Relaxed surfaces of GeNi2In2 (P-3m1)

Miller indices refer to the conventional cell with roughly a = 4.2 Å, c = 5.3 Å. A slab's termination, or an adsorbate's site, needn't be the most stable one. Unless it was free, the lattice is the bulk crystal's, which may come from another functional.

A (01-12) slab (6 Ge, 12 In and 12 Ni atoms), relaxed in r2SCAN:
30
Lattice="4.1628 0 0 0 9.0212 0 0 0 25.4723" pbc="T T F"
In 2.081 3.273 6.907
In 2.081 0.292 6.985
Ni 0 4.994 7.294
Ge 2.081 6.333 7.254
Ni 0 7.534 7.62
In 0 3.06 9.139
Ge 0 0.129 9.327
Ni 2.081 7.734 9.354
Ni 2.081 1.4 9.69
In 0 6 9.664
Ni 0 1.569 11.44
Ge 2.081 2.959 11.509
In 2.081 5.991 11.625
In 2.081 8.876 11.747
Ni 0 4.26 11.777
Ni 2.081 4.384 13.695
In 0 8.789 13.725
In 0 2.653 13.847
Ge 0 5.685 13.963
Ni 2.081 7.075 14.032
In 2.081 2.645 15.809
Ni 0 7.245 15.782
Ni 0 0.911 16.118
Ge 2.081 8.515 16.145
In 2.081 5.585 16.333
Ni 2.081 1.11 17.853
Ge 0 2.311 18.218
Ni 2.081 3.651 18.178
In 0 8.352 18.487
In 0 5.371 18.565

A (0001) slab (3 Ge, 6 In and 6 Ni atoms), relaxed in r2SCAN:
15
Lattice="4.1628 0 0 -2.0814 3.6051 0 0 0 29.0143" pbc="T T F"
In 0 2.403 6.904
Ni 2.081 1.202 8.443
Ge 0 0 8.856
Ni 0 2.403 9.768
In 2.081 1.202 10.977
In 0 2.403 12.567
Ni 2.081 1.202 13.813
Ge 0 0 14.507
Ni 0 2.403 15.201
In 2.081 1.202 16.448
In 0 2.403 18.037
Ni 2.081 1.202 19.246
Ge 0 0 20.159
Ni 0 2.403 20.572
In 2.081 1.202 22.111

A (10-10) slab (8 Ge, 16 In and 16 Ni atoms), relaxed in r2SCAN:
40
Lattice="5.4216 0 0 0 8.3257 0 0 0 28.7605" pbc="T T F"
Ge 0.343 0 7.303
In 3.641 2.034 8.159
In 3.641 6.291 8.159
Ni 0.762 1.93 8.561
Ni 0.762 6.396 8.561
In 1.922 4.163 9.054
In 2.08 0 9.647
Ni 4.798 4.163 9.573
Ni 4.795 0 9.747
Ge 0.028 2.109 10.792
Ge 0.028 6.216 10.792
In 3.396 4.163 11.719
Ni 0.64 4.163 12.033
Ni 0.714 0 12.086
In 3.518 0 12.062
In 1.936 2.14 13.181
Ni 4.715 2.11 13.176
In 1.936 6.186 13.181
Ni 4.715 6.216 13.176
Ge 0.107 0 14.407
Ge 5.315 4.163 14.353
In 3.486 2.023 15.58
Ni 0.706 2.053 15.584
Ni 0.706 6.273 15.584
In 3.486 6.303 15.58
Ni 4.782 0 16.728
In 1.904 4.163 16.699
Ni 4.707 4.163 16.674
In 2.026 0 17.041
Ge 5.394 2.053 17.969
Ge 5.394 6.272 17.969
Ni 0.626 4.163 19.013
In 3.342 4.163 19.113
Ni 0.623 0 19.188
In 3.5 0 19.707
Ni 4.66 2.233 20.199
Ni 4.66 6.092 20.199
In 1.781 2.129 20.602
In 1.781 6.197 20.602
Ge 5.079 4.163 21.457

A (11-21) slab (6 Ge, 12 In and 12 Ni atoms), relaxed in r2SCAN:
30
Lattice="6.8354 0 0 3.0327 6.1259 0 0 0 25.4288" pbc="T T F"
In 7.494 5.469 6.978
Ge 4.329 2.6 7.98
Ni 2.785 4.432 7.96
In 4.816 5.856 7.973
Ni 6.101 0.937 8.31
In 1.348 2.497 8.689
Ni 3.773 0.922 9.627
Ge 8.627 5.344 9.874
Ni 3.524 3.522 10.173
In 5.87 2.234 10.528
In 5.726 5.08 10.848
Ni 8.031 3.608 11.522
Ge 2.993 1.844 11.725
Ni 4.844 0.15 12.054
In 3.322 4.863 12.43
In 7.044 1.571 12.999
Ni 2.489 0.159 13.375
Ge 7.372 4.591 13.704
Ni 2.335 2.826 13.906
In 4.64 1.355 14.581
In 4.495 4.201 14.901
Ni 6.841 2.913 15.255
Ge 1.738 1.09 15.554
Ni 6.592 5.513 15.802
In 2.182 3.938 16.739
Ni 4.264 5.498 17.118
Ge 6.037 3.834 17.449
In 5.549 0.579 17.456
Ni 7.581 2.002 17.469
In 2.871 0.965 18.45
